Relaxed crystal structures

PdP2 (Cmmm), relaxed in r2SCAN:
{"group": "Cmmm", "cell": {"a": 3.274, "b": 8.753, "c": 3.693}, "sites": [["Pd", "2a", 0, 0, 0], ["P", "4j", 0, 0.168, 0.5]]}

PdP4 (C2/m), relaxed in r2SCAN:
{"group": "C2/m", "cell": {"a": 9.677, "b": 3.316, "c": 6.034, "beta": 118.68}, "sites": [["Pd", "2c", 0, 0, 0.5], ["P", "4i", 0.0936, 0, 0.203], ["P", "4i", 0.7358, 0, 0.1651]]}

PdP2 (I-42d), relaxed in r2SCAN:
{"group": "I-42d", "cell": {"a": 7.915, "c": 3.216}, "sites": [["Pd", "4a", 0, 0, 0], ["P", "8d", 0.1554, 0.25, 0.125]]}

PdP2 (R-3), relaxed in r2SCAN:
{"group": "R-3", "cell": {"a": 8.388, "c": 8.133}, "sites": [["Pd", "9e", 0.5, 0, 0], ["P", "18f", 0.256, 0.0511, -0.0625]]}

PdP4 (P21/c), relaxed in r2SCAN:
{"group": "P2_1/c", "cell": {"a": 4.993, "b": 4.921, "c": 7.009, "beta": 99.53}, "sites": [["Pd", "2a", 0, 0, 0], ["P", "4e", 0.2297, 0.3062, 0.2505], ["P", "4e", 0.3901, 0.6367, 0.0864]]}

PdPtP4 (P-1), relaxed in r2SCAN:
{"group": "P-1", "cell": {"a": 5.837, "b": 5.933, "c": 3.454, "alpha": 60.15, "beta": 75.42, "gamma": 89.22}, "sites": [["Pt", "1a", 0, 0, 0], ["Pd", "1e", 0.5, 0.5, 0], ["P", "2i", 0.6019, 0.1016, 0.1188], ["P", "2i", 0.1051, 0.3367, 0.1454]]}

PtP2 (C2/c), relaxed in r2SCAN:
{"group": "C2/c", "cell": {"a": 7.016, "b": 5.827, "c": 5.835, "beta": 121.54}, "sites": [["Pt", "4c", 0.25, 0.25, 0], ["P", "8f", 0.8161, 0.1244, 0.1683]]}

SrPtP2 (Cmcm), relaxed in r2SCAN:
{"group": "Cmcm", "cell": {"a": 3.863, "b": 10.214, "c": 8.593}, "sites": [["Sr", "4c", 0, 0.3024, 0.25], ["Pt", "4a", 0, 0, 0], ["P", "8f", 0, 0.5914, 0.1188]]}

Sr2PdPtP2 (Imm2), relaxed in r2SCAN:
{"group": "Imm2", "cell": {"a": 4.298, "b": 4.187, "c": 14.384}, "sites": [["Sr", "2a", 0, 0, 0], ["Sr", "2b", 0, 0.5, 0.2509], ["Pt", "2a", 0, 0, 0.5852], ["Pd", "2b", 0, 0.5, 0.835], ["P", "2a", 0, 0, 0.4192], ["P", "2b", 0, 0.5, 0.6665]]}
